Relaxed structures from a DFT study of the etch step HCl(g) → Cl (on 2 Sr) + H (on 1 OH) (HCl splitting its H-Cl bond, starting over Sr and O) on hydroxylated tetragonal SrTiO3(001), SrO-ended, with 3.3 OH that bridge two Sr and 3.3 lattice OH per nm²

They can include metastable forms and reference structures, such as a clean host or a free molecule. Learned potentials proposed many of the starting structures, and made any amorphous part.

A slab (ClH17O64Sr24Ti16), relaxed in r2SCAN+rVV10 with the first 52 atoms held:
122
Lattice="11.0046 0 0 0 11.0046 0 0 0 27.5" pbc="T T F"
H 7.202 3.811 6.001
H 1.052 4.454 6.001
H 1.699 9.312 6
H 6.559 9.95 6.001
O 7.132 3.881 6.954
O 1.125 4.382 6.954
O 1.627 9.383 6.953
O 6.628 9.88 6.954
H 2.567 8.441 7.75
H 5.689 10.823 7.749
H 8.071 2.937 7.75
H 0.185 5.322 7.752
O 5.189 0.32 8.47
O 8.568 2.433 8.471
O 10.689 5.822 8.472
O 3.065 7.939 8.47
Sr 2.659 0.046 8.571
O 10.838 0.168 8.592
O 2.918 2.586 8.591
Sr 0.096 2.71 8.569
Sr 5.461 2.849 8.569
Sr 2.797 5.41 8.571
Sr 8.16 5.549 8.572
O 5.336 5.67 8.591
O 8.421 8.091 8.593
Sr 5.598 8.211 8.57
Sr 10.963 8.352 8.569
Sr 8.299 10.91 8.571
O 6.912 4.096 10.231
O 1.341 4.164 10.23
O 1.41 9.598 10.231
O 6.843 9.667 10.232
Ti 10.989 0.018 10.427
O 6.875 1.38 10.446
Ti 2.769 2.735 10.428
O 9.629 4.127 10.438
Ti 5.487 5.519 10.428
O 1.373 6.882 10.445
Ti 8.273 8.237 10.431
O 4.128 9.629 10.438
Ti 5.491 0.014 10.511
O 1.373 1.379 10.488
Ti 8.268 2.739 10.513
O 4.128 4.127 10.488
Ti 10.993 5.516 10.512
O 6.875 6.882 10.488
Ti 2.765 8.243 10.513
O 9.63 9.63 10.49
O 4.135 1.363 10.721
O 9.615 1.387 10.721
O 4.112 6.889 10.72
O 9.636 6.866 10.723
Sr 2.752 0.057 12.434
Sr 0.022 2.754 12.439
Sr 5.487 2.812 12.438
O 2.579 2.896 12.439
O 8.127 2.881 12.382
O 0.182 5.377 12.429
O 5.62 5.386 12.425
Sr 2.795 5.451 12.441
Sr 8.192 5.516 12.44
Sr 5.556 8.21 12.439
Sr 10.952 8.253 12.431
O 8.107 8.427 12.439
O 5.627 10.824 12.43
Sr 8.25 10.982 12.442
O 2.6 8.41 12.454
O 0.186 10.821 12.464
O 4.149 1.369 14.167
O 9.66 1.354 14.172
O 4.111 6.904 14.215
O 9.647 6.867 14.162
Ti 10.997 0.008 14.315
O 6.879 1.372 14.333
O 9.626 4.14 14.326
Ti 5.51 0.027 14.356
O 1.389 1.339 14.407
Ti 8.261 2.734 14.417
O 4.106 4.144 14.365
Ti 5.489 5.516 14.417
Ti 10.968 5.487 14.356
O 6.87 6.891 14.367
Ti 2.747 8.251 14.361
O 9.661 9.623 14.404
Ti 2.725 2.759 14.458
O 6.88 4.118 14.507
O 1.382 6.873 14.469
Ti 8.248 8.278 14.458
O 4.129 9.635 14.471
O 1.322 4.137 14.659
O 1.401 9.601 14.673
O 6.865 9.678 14.659
Sr 2.774 0.08 16.225
O 8.397 2.625 16.24
Sr 5.466 2.861 16.249
Sr 10.925 8.23 16.223
O 2.953 2.6 16.279
Sr 2.821 5.417 16.307
Sr 8.141 5.529 16.252
O 5.409 5.595 16.293
O 8.408 8.052 16.279
Sr 5.587 8.181 16.305
O 10.822 0.176 16.371
O 5.279 0.372 16.393
O 10.633 5.728 16.392
Sr 8.274 0.014 16.515
Sr 10.986 2.726 16.509
O 3.032 7.974 16.469
H 0.199 5.308 17.127
H 2.511 8.494 17.127
H 0.286 10.716 17.107
H 5.693 10.805 17.13
H 7.837 3.152 17.487
O 1.392 9.611 17.801
O 1.192 4.492 17.912
O 6.51 9.81 17.916
O 7.245 3.72 18.119
H 1.329 9.673 18.757
Cl 9.521 1.474 18.906
H 1.063 4.453 18.862
H 6.551 9.937 18.866
H 7.533 3.426 18.992

A slab (ClH17O64Sr24Ti16), relaxed in r2SCAN+rVV10 with the first 52 atoms held:
122
Lattice="11.0046 0 0 0 11.0046 0 0 0 27.5" pbc="T T F"
H 7.202 3.811 6.001
H 1.052 4.454 6.001
H 1.699 9.312 6
H 6.559 9.95 6.001
O 7.132 3.881 6.954
O 1.125 4.382 6.954
O 1.627 9.383 6.953
O 6.628 9.88 6.954
H 2.567 8.441 7.75
H 5.689 10.823 7.749
H 8.071 2.937 7.75
H 0.185 5.322 7.752
O 5.189 0.32 8.47
O 8.568 2.433 8.471
O 10.689 5.822 8.472
O 3.065 7.939 8.47
Sr 2.659 0.046 8.571
O 10.838 0.168 8.592
O 2.918 2.586 8.591
Sr 0.096 2.71 8.569
Sr 5.461 2.849 8.569
Sr 2.797 5.41 8.571
Sr 8.16 5.549 8.572
O 5.336 5.67 8.591
O 8.421 8.091 8.593
Sr 5.598 8.211 8.57
Sr 10.963 8.352 8.569
Sr 8.299 10.91 8.571
O 6.912 4.096 10.231
O 1.341 4.164 10.23
O 1.41 9.598 10.231
O 6.843 9.667 10.232
Ti 10.989 0.018 10.427
O 6.875 1.38 10.446
Ti 2.769 2.735 10.428
O 9.629 4.127 10.438
Ti 5.487 5.519 10.428
O 1.373 6.882 10.445
Ti 8.273 8.237 10.431
O 4.128 9.629 10.438
Ti 5.491 0.014 10.511
O 1.373 1.379 10.488
Ti 8.268 2.739 10.513
O 4.128 4.127 10.488
Ti 10.993 5.516 10.512
O 6.875 6.882 10.488
Ti 2.765 8.243 10.513
O 9.63 9.63 10.49
O 4.135 1.363 10.721
O 9.615 1.387 10.721
O 4.112 6.889 10.72
O 9.636 6.866 10.723
Sr 2.704 0.031 12.436
Sr 8.299 -0.001 12.443
Sr 0.054 2.727 12.435
Sr 5.472 2.8 12.435
O 2.602 2.918 12.418
O 8.11 2.896 12.423
O 0.113 5.359 12.421
O 5.669 5.351 12.42
Sr 2.775 5.455 12.435
Sr 8.213 5.499 12.442
Sr 5.501 8.211 12.429
Sr 11.003 8.294 12.45
O 2.628 8.427 12.423
O 0.135 10.821 12.428
O 5.659 10.833 12.444
O 8.088 8.45 12.477
O 9.637 1.401 14.137
O 4.126 6.896 14.141
O 4.16 1.368 14.163
O 9.604 6.903 14.173
O 1.403 1.373 14.309
O 4.115 4.133 14.336
O 1.383 6.862 14.311
Ti 8.252 8.253 14.332
Ti 11.003 0.014 14.44
O 6.901 1.367 14.406
Ti 2.772 2.723 14.409
Ti 8.27 2.725 14.358
O 9.61 4.157 14.41
Ti 5.477 5.502 14.421
Ti 10.988 5.52 14.37
O 6.88 6.884 14.372
Ti 2.719 8.223 14.369
Ti 5.509 10.994 14.372
O 4.13 9.63 14.468
O 9.601 9.633 14.483
O 6.9 4.078 14.608
O 1.319 4.163 14.613
O 1.399 9.58 14.625
O 6.862 9.645 14.688
O 10.948 0.246 16.236
Sr 5.465 8.138 16.225
Sr 2.693 0.081 16.289
O 2.903 2.621 16.255
Sr 0.124 2.713 16.323
Sr 5.449 2.845 16.299
Sr 2.779 5.358 16.315
Sr 8.167 5.473 16.301
O 5.324 5.621 16.257
O 5.251 0.333 16.414
O 8.592 2.483 16.379
O 10.731 5.86 16.361
O 2.966 7.856 16.366
O 8.371 7.954 16.417
Sr 8.371 10.971 16.408
Sr 10.96 8.464 16.534
H 8.062 2.938 17.123
H 0.195 5.345 17.101
H 2.589 8.419 17.132
H 7.95 8.483 17.128
H 5.712 10.755 17.084
O 6.63 9.619 17.76
O 7.117 3.82 17.905
O 1.086 4.399 17.912
O 1.873 9.474 17.884
H 6.954 9.662 18.665
H 1.532 9.515 18.78
Cl 9.622 9.724 18.806
H 7.192 3.754 18.858
H 1.003 4.482 18.864

A slab (ClH17O64Sr24Ti16), relaxed in r2SCAN+rVV10 with the first 52 atoms held:
122
Lattice="11.0046 0 0 0 11.0046 0 0 0 27.5" pbc="T T F"
H 7.202 3.811 6.001
H 1.052 4.454 6.001
H 1.699 9.312 6
H 6.559 9.95 6.001
O 7.132 3.881 6.954
O 1.125 4.382 6.954
O 1.627 9.383 6.953
O 6.628 9.88 6.954
H 2.567 8.441 7.75
H 5.689 10.823 7.749
H 8.071 2.937 7.75
H 0.185 5.322 7.752
O 5.189 0.32 8.47
O 8.568 2.433 8.471
O 10.689 5.822 8.472
O 3.065 7.939 8.47
Sr 2.659 0.046 8.571
O 10.838 0.168 8.592
O 2.918 2.586 8.591
Sr 0.096 2.71 8.569
Sr 5.461 2.849 8.569
Sr 2.797 5.41 8.571
Sr 8.16 5.549 8.572
O 5.336 5.67 8.591
O 8.421 8.091 8.593
Sr 5.598 8.211 8.57
Sr 10.963 8.352 8.569
Sr 8.299 10.91 8.571
O 6.912 4.096 10.231
O 1.341 4.164 10.23
O 1.41 9.598 10.231
O 6.843 9.667 10.232
Ti 10.989 0.018 10.427
O 6.875 1.38 10.446
Ti 2.769 2.735 10.428
O 9.629 4.127 10.438
Ti 5.487 5.519 10.428
O 1.373 6.882 10.445
Ti 8.273 8.237 10.431
O 4.128 9.629 10.438
Ti 5.491 0.014 10.511
O 1.373 1.379 10.488
Ti 8.268 2.739 10.513
O 4.128 4.127 10.488
Ti 10.993 5.516 10.512
O 6.875 6.882 10.488
Ti 2.765 8.243 10.513
O 9.63 9.63 10.49
O 4.135 1.363 10.721
O 9.615 1.387 10.721
O 4.112 6.889 10.72
O 9.636 6.866 10.723
Sr 2.75 0.052 12.432
Sr 0.04 2.756 12.443
Sr 5.46 2.809 12.445
O 2.587 2.899 12.437
O 8.119 2.901 12.401
O 0.169 5.371 12.428
O 5.643 5.369 12.433
Sr 2.787 5.451 12.443
Sr 8.197 5.545 12.447
Sr 5.551 8.215 12.441
Sr 10.954 8.255 12.433
O 2.604 8.412 12.446
O 8.103 8.419 12.437
O 5.625 10.824 12.426
Sr 8.245 10.963 12.441
O 0.193 10.823 12.454
O 9.644 1.346 14.144
O 4.124 1.346 14.162
O 4.103 6.89 14.191
O 9.64 6.861 14.166
Ti 10.985 0.019 14.304
O 6.859 1.397 14.301
O 9.632 4.118 14.344
Ti 5.522 0.047 14.362
O 1.373 1.354 14.403
Ti 8.254 2.756 14.352
O 4.125 4.126 14.371
Ti 5.478 5.527 14.43
Ti 10.969 5.493 14.367
O 6.867 6.901 14.381
Ti 2.751 8.264 14.353
O 9.674 9.612 14.379
Ti 2.732 2.759 14.465
O 1.373 6.876 14.452
Ti 8.248 8.281 14.463
O 4.146 9.615 14.473
O 6.914 4.113 14.585
O 1.418 9.606 14.648
O 1.334 4.146 14.652
O 6.879 9.694 14.654
Sr 2.781 0.079 16.211
Sr 10.944 8.241 16.212
O 10.836 0.144 16.346
O 8.468 2.486 16.255
O 2.934 2.595 16.285
Sr 5.472 2.896 16.328
Sr 2.806 5.427 16.31
O 5.361 5.639 16.281
Sr 8.127 5.565 16.321
O 8.424 8.098 16.287
Sr 5.566 8.196 16.298
O 5.287 0.381 16.385
O 10.644 5.74 16.387
Sr 0.027 2.698 16.531
O 3.015 7.973 16.457
Sr 8.296 10.951 16.569
H 8.014 2.993 17.055
H 0.199 5.309 17.128
H 2.509 8.5 17.122
H 0.305 10.704 17.093
H 5.689 10.812 17.128
O 1.408 9.621 17.795
O 7.221 3.833 17.904
O 1.185 4.499 17.917
O 6.469 9.802 17.93
H 1.331 9.699 18.749
H 7.526 3.528 18.763
Cl 9.638 1.386 18.901
H 1.048 4.463 18.866
H 6.485 9.925 18.881
